Relaxed point defects in Dy5AsS5 (C2/m)

Each is one defect in a periodic cell, named by the atoms that it adds and removes. Nearby atoms may have rearranged, and its site needn't be the most stable one. Unless it was free, the lattice is the bulk crystal's, which may come from another functional.

One Dy vacancy (As6Dy29S30), relaxed in r2SCAN:
65
Lattice="12.4476 0 0.0126 8.7138 8.3236 -7.4674 -8.7138 8.3236 7.4674" pbc="T T T"
As 14.935 8.324 -7.451
S 18.648 8.324 -6.296
Dy 12.491 8.324 -6.025
S 9.979 8.324 -5.049
Dy 9.956 5.602 -4.897
Dy 16.211 8.324 -4.926
Dy 9.956 11.045 -4.897
S 13.845 8.324 -3.783
S 7.465 5.556 -3.731
S 7.465 11.091 -3.731
S 4.958 2.775 -2.474
S 11.139 5.472 -2.467
Dy 4.998 5.55 -2.519
S 4.943 8.324 -2.455
Dy 4.998 11.097 -2.519
S 11.139 11.175 -2.467
S 4.958 13.872 -2.474
Dy 2.382 8.324 -1.366
Dy 2.456 2.769 -1.314
Dy 8.701 5.618 -1.322
Dy 8.701 11.029 -1.322
Dy 2.456 13.878 -1.314
S 8.755 2.779 -1.174
S 2.54 5.543 -1.186
S 2.54 11.104 -1.186
S 8.755 13.868 -1.174
S 8.663 8.324 -1.09
As 0.015 2.781 0.006
Dy 6.228 2.776 0.013
As 6.226 5.546 0.012
Dy 12.43 5.571 -0.035
Dy 6.194 8.324 0.041
As 12.403 8.324 -0.035
As 6.226 11.102 0.012
Dy 12.43 11.077 -0.035
As 0.015 13.866 0.006
Dy 6.228 13.872 0.013
S 3.693 2.777 1.2
S 9.908 5.547 1.2
S 3.65 8.324 1.181
S 9.908 11.1 1.2
S 3.693 13.87 1.2
Dy 10.009 2.778 1.318
Dy 3.762 5.549 1.328
Dy 9.991 8.324 1.294
Dy 3.762 11.098 1.328
Dy 10.009 13.87 1.318
S 7.523 2.784 2.49
S 1.266 5.54 2.472
Dy 7.453 5.549 2.547
Dy 1.205 8.324 2.507
S 7.496 8.324 2.519
S 1.266 11.107 2.472
Dy 7.453 11.098 2.547
S 7.523 13.864 2.49
S 4.983 5.567 3.743
S -1.255 8.324 3.738
S 4.983 11.08 3.743
Dy 2.505 5.554 4.941
Dy 2.505 11.093 4.941
Dy -3.722 8.324 4.951
S 2.439 8.324 4.978
Dy -0.041 8.324 6.153
S -6.142 8.324 6.305
Dy -8.693 8.324 7.451

One S vacancy (As6Dy30S29), relaxed in r2SCAN:
65
Lattice="12.4476 0 0.0126 8.7138 8.3236 -7.4674 -8.7138 8.3236 7.4674" pbc="T T T"
As 14.894 8.324 -7.434
S 18.628 8.324 -6.272
Dy 12.433 8.324 -6.116
Dy 16.151 8.324 -4.925
S 7.484 5.578 -3.734
S 13.695 8.324 -3.719
S 7.484 11.069 -3.734
S 4.949 2.776 -2.475
Dy 5.004 5.55 -2.524
S 11.17 5.555 -2.48
S 4.956 8.324 -2.478
Dy 11.247 8.324 -2.505
Dy 5.004 11.097 -2.524
S 11.17 11.093 -2.48
S 4.949 13.872 -2.475
Dy 2.448 2.771 -1.314
Dy 8.677 5.548 -1.305
Dy 2.454 8.324 -1.323
Dy 8.677 11.099 -1.305
Dy 2.448 13.877 -1.314
S 8.754 2.774 -1.179
S 2.54 5.548 -1.191
S 8.77 8.324 -1.186
S 2.54 11.1 -1.191
S 8.754 13.873 -1.179
As 0.002 2.764 0.014
Dy 6.211 2.774 0.017
Dy 12.45 5.545 0.005
As 6.23 5.551 0.007
Dy 6.222 8.324 0.013
As 12.442 8.324 -0.005
As 6.23 11.096 0.007
Dy 12.45 11.102 0.005
As 0.002 13.884 0.014
Dy 6.211 13.873 0.017
S 3.684 2.781 1.196
S 9.915 5.547 1.204
S 3.689 8.324 1.195
S 9.915 11.1 1.204
S 3.684 13.866 1.196
Dy 9.998 2.77 1.33
Dy 3.779 5.546 1.322
Dy 10.002 8.324 1.339
Dy 3.779 11.101 1.322
Dy 9.998 13.877 1.33
Dy 1.231 2.837 2.537
S 7.5 2.776 2.496
S 1.276 5.544 2.485
Dy 7.449 5.551 2.542
Dy 1.22 8.324 2.524
S 7.498 8.324 2.491
S 1.276 11.103 2.485
Dy 7.449 11.096 2.542
Dy 1.231 13.81 2.537
S 7.5 13.872 2.496
S 4.979 5.55 3.746
S -1.248 8.324 3.738
S 4.979 11.097 3.746
Dy 2.512 5.547 4.949
Dy -3.715 8.324 4.945
Dy 2.512 11.1 4.949
S 2.444 8.324 4.994
Dy -0.072 8.324 6.164
S -6.183 8.324 6.277
Dy 3.695 8.324 7.393
